Relaxed surfaces of Cu2Al (P63/mmc)

Miller indices refer to the conventional cell with roughly a = 4.1 Å, c = 5.0 Å. A slab's termination, or an adsorbate's site, needn't be the most stable one. Unless it was free, the lattice is the bulk crystal's, which may come from another functional.

A (11-20) slab (10 Al and 20 Cu atoms), relaxed in r2SCAN with the first 6 atoms held:
30
Lattice="5.0331 0 0 0 7.1639 0 0 0 22.4121" pbc="T T F"
Cu 0 0 11.206
Cu 2.517 0 11.206
Cu 1.258 2.388 11.206
Al 3.775 2.388 11.206
Al 1.258 4.776 11.206
Cu 3.775 4.776 11.206
Cu 1.258 2.454 6.946
Cu 3.775 4.709 6.946
Al 3.775 2.241 6.997
Al 1.258 4.923 6.997
Cu 0 0 7.239
Cu 2.517 0 7.239
Al 1.258 1.27 9.058
Cu 0 3.582 9.15
Cu 2.517 3.582 9.15
Al 3.775 5.893 9.058
Cu 3.775 1.166 9.201
Cu 1.258 5.998 9.201
Cu 3.775 1.166 13.212
Cu 1.258 5.998 13.212
Cu 0 3.582 13.262
Cu 2.517 3.582 13.262
Al 1.258 1.27 13.354
Al 3.775 5.893 13.354
Cu 0 0 15.173
Cu 2.517 0 15.173
Al 3.775 2.241 15.415
Al 1.258 4.923 15.415
Cu 1.258 2.454 15.466
Cu 3.775 4.709 15.466

A (10-12) slab (10 Al and 20 Cu atoms), relaxed in r2SCAN with the first 10 atoms held:
30
Lattice="4.1361 0 0 0 8.7552 0 0 0 23.063" pbc="T T F"
Al 0 0.216 9.816
Cu 2.068 4.594 9.816
Al 2.068 2.64 11.188
Cu 0 7.017 11.188
Cu 0 4.34 11.531
Cu 2.068 8.718 11.531
Cu 0 1.663 11.875
Al 2.068 6.04 11.875
Cu 2.068 4.086 13.247
Al 0 8.464 13.247
Cu 0 4.306 7.113
Al 2.068 8.636 7.132
Cu 0 1.342 7.517
Al 2.068 3.102 7.525
Cu 2.068 5.77 7.522
Cu 0 7.461 7.53
Al 0 5.651 9.119
Cu 2.068 1.298 9.158
Cu 0 2.928 9.458
Cu 2.068 7.313 9.474
Cu 2.068 1.367 13.589
Cu 0 5.752 13.605
Al 0 3.029 13.944
Cu 2.068 7.382 13.905
Cu 0 1.219 15.533
Cu 2.068 2.91 15.541
Al 2.068 5.578 15.538
Cu 0 7.338 15.546
Al 2.068 0.045 15.931
Cu 0 4.374 15.95

A (10-11) slab (10 Al and 20 Cu atoms), relaxed in r2SCAN with the first 12 atoms held:
30
Lattice="4.1361 0 0 2.068 6.1776 0 0 0 28.4885" pbc="T T F"
Al 4.136 2.357 11.448
Cu 2.068 1.664 12.42
Cu 2.068 6.124 12.663
Cu 4.136 4.407 12.907
Al 2.068 3.715 13.879
Cu 4.136 1.997 14.123
Al 2.068 0.28 14.366
Cu 2.068 5.765 15.339
Cu 4.136 4.047 15.582
Cu 2.068 2.33 15.825
Al 4.136 1.638 16.798
Cu 4.136 6.098 17.041
Al 4.136 0.747 7.438
Cu 2.068 2.036 7.561
Cu 4.136 5.831 8.349
Al 2.068 4.318 8.707
Cu 4.136 2.917 8.805
Cu 4.136 0.344 9.943
Cu 2.068 1.869 9.973
Al 4.136 5.486 10.783
Cu 2.068 4.012 11.325
Al 2.068 4.402 17.31
Cu 4.136 3.635 18.301
Cu 2.068 2.008 18.425
Cu 4.136 0.291 18.729
Cu 2.068 4.11 19.898
Al 4.136 5.614 19.936
Al 4.136 2.807 20.616
Cu 2.068 1.678 20.973
Cu 4.136 0.322 21.105

A (0001) slab (12 Al and 24 Cu atoms), relaxed in r2SCAN with the first 14 atoms held:
36
Lattice="4.1361 0 0 0 7.1639 0 0 0 29.2393" pbc="T T F"
Cu 0 0 12.103
Cu 2.068 3.582 12.103
Cu 2.068 1.194 13.361
Al 0 2.388 13.361
Cu 0 4.776 13.361
Al 2.068 5.97 13.361
Cu 0 0 14.62
Cu 2.068 3.582 14.62
Al 2.068 1.194 15.878
Cu 0 2.388 15.878
Al 0 4.776 15.878
Cu 2.068 5.97 15.878
Cu 0 0 17.136
Cu 2.068 3.582 17.136
Cu 0 7.017 7.324
Al 2.068 5.662 7.622
Cu 2.068 0.913 8.336
Al 0 2.28 8.256
Cu 0 4.761 8.511
Cu 2.068 3.446 9.462
Cu 0 0.058 9.712
Cu 2.068 5.892 10.174
Al 2.068 1.132 10.844
Cu 0 2.426 10.822
Al 0 4.833 10.941
Al 2.068 5.913 18.299
Cu 2.068 1.156 18.417
Al 0 2.45 18.395
Cu 0 4.854 19.066
Cu 2.068 3.524 19.528
Cu 0 0.136 19.777
Cu 2.068 5.985 20.728
Cu 0 2.669 20.903
Al 2.068 1.302 20.983
Al 0 5.083 21.617
Cu 2.068 3.729 21.915

A (21-30) slab (16 Al and 32 Cu atoms), relaxed in r2SCAN with the first 20 atoms held:
48
Lattice="5.0331 0 0 0 10.943 0 0 0 24.5195" pbc="T T F"
Al 1.258 5.472 10.229
Cu 3.775 5.472 10.229
Cu 1.258 3.127 10.68
Al 3.775 3.127 10.68
Cu 0 0.782 11.132
Cu 2.517 0.782 11.132
Al 1.258 9.38 11.583
Cu 3.775 9.38 11.583
Cu 1.258 7.035 12.034
Al 3.775 7.035 12.034
Cu 0 4.69 12.485
Cu 2.517 4.69 12.485
Al 1.258 2.345 12.937
Cu 3.775 2.345 12.937
Cu 1.258 0 13.388
Al 3.775 0 13.388
Cu 0 8.598 13.839
Cu 2.517 8.598 13.839
Al 1.258 6.253 14.291
Cu 3.775 6.253 14.291
Cu 2.528 10.801 7.364
Cu 5.022 10.801 7.364
Al 1.258 8.625 7.485
Cu 3.775 8.557 7.53
Al 3.775 6.137 7.874
Cu 1.258 6.218 7.921
Al 1.258 1.732 8.535
Cu 3.775 1.713 8.626
Cu 0.002 3.988 8.577
Cu 2.515 3.988 8.577
Cu 1.258 10.249 9.415
Al 3.775 10.217 9.368
Cu 0 7.828 9.81
Cu 2.517 7.828 9.81
Cu 1.258 3.872 14.769
Cu 0.008 1.56 15.032
Cu 2.509 1.56 15.032
Al 3.775 3.823 15.037
Al 1.258 10.099 15.652
Cu 3.775 10.396 15.936
Cu 1.258 7.768 16.182
Al 3.775 7.874 16.173
Cu 0.019 5.606 16.397
Cu 2.497 5.606 16.397
Cu 1.258 1.059 17.158
Al 3.775 1.649 17.245
Al 1.258 3.49 17.227
Cu 3.775 3.986 17.693
